Relaxed surfaces of TiAlTc2 (Fm-3m)

Miller indices refer to the conventional cell with roughly a = 6.2 Å. A slab's termination, or an adsorbate's site, needn't be the most stable one. Unless it was free, the lattice is the bulk crystal's, which may come from another functional.

A (110) slab (7 Al, 14 Tc and 7 Ti atoms), relaxed in r2SCAN:
28
Lattice="4.33 0 0 0 6.1236 0 0 0 27.69" pbc="T T F"
Al 0.427 3.054 7.068
Ti 0.474 6.114 7.119
Tc 2.598 1.55 7.524
Tc 2.598 4.558 7.523
Tc 4.108 1.512 9.312
Tc 4.107 4.595 9.314
Al 1.939 6.115 9.593
Ti 1.941 3.054 9.663
Al 4.153 3.053 11.639
Tc 1.996 1.506 11.663
Tc 1.996 4.6 11.664
Ti 4.155 6.115 11.674
Tc 4.202 1.557 13.831
Ti 2.047 3.053 13.831
Tc 4.202 4.549 13.831
Al 2.03 6.115 13.831
Tc 1.996 1.506 15.998
Al 4.153 3.053 16.023
Tc 1.996 4.6 15.998
Ti 4.155 6.114 15.987
Ti 1.941 3.052 17.999
Al 1.939 6.115 18.068
Tc 4.107 1.511 18.347
Tc 4.108 4.594 18.35
Tc 2.598 1.548 20.139
Tc 2.598 4.556 20.138
Ti 0.474 6.115 20.543
Al 0.427 3.052 20.593

A (210) slab (16 Al, 32 Tc and 16 Ti atoms), relaxed in r2SCAN:
64
Lattice="6.1236 0 0 0 13.6927 0 0 0 25.6541" pbc="T T F"
Tc 1.524 2.561 7.47
Tc 4.6 2.561 7.47
Al 3.062 0.444 7.622
Ti 0 0.549 7.726
Al 0 6.722 8.099
Ti 3.062 6.796 8.181
Tc 1.491 4.643 8.625
Tc 4.632 4.643 8.625
Tc 1.682 12.114 8.885
Tc 4.441 12.114 8.885
Al 3.062 9.681 9.414
Ti 0 9.767 9.477
Al 0 2.701 9.582
Ti 3.062 2.757 9.579
Tc 1.541 0.509 9.851
Tc 4.583 0.509 9.851
Tc 1.526 7.564 9.95
Tc 4.598 7.564 9.95
Ti 0 5.465 10.729
Al 3.062 5.488 10.691
Al 0 12.315 10.986
Ti 3.062 12.262 11.076
Tc 1.54 3.434 11.489
Tc 4.584 3.434 11.489
Tc 1.518 10.28 11.452
Tc 4.606 10.28 11.452
Al 3.062 1.346 12.13
Ti 0 1.365 12.139
Al 0 8.238 12.059
Ti 3.062 8.243 12.071
Tc 1.539 6.157 12.716
Tc 4.585 6.157 12.716
Tc 1.523 13.013 12.938
Tc 4.601 13.013 12.938
Al 0 4.131 13.524
Ti 3.062 4.113 13.516
Ti 0 10.927 13.583
Al 3.062 10.932 13.595
Tc 1.522 2.043 14.165
Tc 4.601 2.043 14.165
Tc 1.544 8.89 14.202
Tc 4.58 8.89 14.202
Ti 0 6.907 14.578
Al 3.062 6.855 14.669
Ti 3.062 0.012 14.925
Al 0 13.682 14.963
Tc 1.536 11.606 15.704
Tc 4.588 11.606 15.704
Tc 1.521 4.968 15.803
Tc 4.603 4.968 15.803
Ti 0 2.72 16.075
Al 3.062 2.776 16.072
Ti 3.062 9.402 16.177
Al 0 9.489 16.24
Tc 1.38 7.056 16.769
Tc 4.744 7.056 16.769
Tc 1.57 0.834 17.029
Tc 4.553 0.834 17.029
Ti 0 12.374 17.473
Al 3.062 12.447 17.555
Ti 3.062 4.928 17.928
Al 0 5.034 18.032
Tc 1.538 2.916 18.184
Tc 4.586 2.916 18.184

A (100) slab (5 Al, 10 Tc and 5 Ti atoms), relaxed in r2SCAN with the first 8 atoms held:
20
Lattice="4.33 0 0 0 4.33 0 0 0 28.478" pbc="T T F"
Ti 0 0 11.943
Al 2.165 2.165 11.943
Tc 2.165 0 13.474
Tc 0 2.165 13.474
Al 0 0 15.004
Ti 2.165 2.165 15.004
Tc 2.165 0 16.535
Tc 0 2.165 16.535
Tc 1.819 0 7.396
Tc 0.432 2.165 7.446
Al 4.212 0 8.924
Ti 2.335 2.165 8.916
Tc 2.096 0 10.374
Tc 0.071 2.165 10.383
Ti 0 0 18.026
Al 2.165 2.165 18.088
Tc 2.165 0 19.62
Tc 0.001 2.165 19.618
Al 0 0 20.973
Ti 2.166 2.165 20.961

A (311) slab (14 Al, 28 Tc and 14 Ti atoms), relaxed in r2SCAN:
56
Lattice="4.33 0 0 0 14.361 0 0 0 27.6242" pbc="T T F"
Ti 0 14.196 7.575
Tc 2.165 7.312 7.82
Tc 0 11.804 7.855
Al 0 9.154 8.221
Al 2.165 1.806 8.39
Tc 2.165 13.586 8.724
Tc 0 6.614 8.776
Ti 2.165 11.098 9.191
Ti 0 3.919 9.315
Tc 0 1.254 9.593
Tc 2.165 8.511 9.754
Al 2.165 5.768 10.069
Al 0 13.042 10.153
Tc 2.165 3.209 10.54
Tc 0 10.442 10.508
Ti 2.165 0.6 11.056
Ti 0 7.883 11.127
Tc 0 5.232 11.47
Tc 2.165 12.411 11.493
Al 0 2.609 11.914
Al 2.165 9.844 12.042
Tc 0 0.004 12.426
Tc 2.165 7.149 12.368
Ti 2.165 4.561 12.915
Ti 0 11.763 12.879
Tc 2.165 1.96 13.304
Tc 0 9.173 13.406
Al 0 6.528 13.812
Al 2.165 13.708 13.812
Tc 0 3.883 14.218
Tc 2.165 11.095 14.321
Ti 0 1.293 14.745
Ti 2.165 8.494 14.709
Tc 0 13.051 15.198
Tc 2.165 5.907 15.256
Al 2.165 3.211 15.582
Al 0 10.447 15.71
Tc 2.165 0.644 16.132
Tc 0 7.824 16.155
Ti 0 5.173 16.498
Ti 2.165 12.456 16.568
Tc 0 2.613 17.117
Tc 2.165 9.846 17.085
Al 0 0.013 17.471
Al 2.165 7.288 17.555
Tc 2.165 4.545 17.87
Tc 0 11.801 18.031
Ti 0 9.137 18.309
Ti 2.165 1.957 18.433
Tc 0 6.441 18.848
Tc 2.165 13.831 18.901
Al 2.165 11.25 19.234
Al 0 3.901 19.404
Tc 0 1.252 19.769
Tc 2.165 5.743 19.804
Ti 0 13.22 20.049
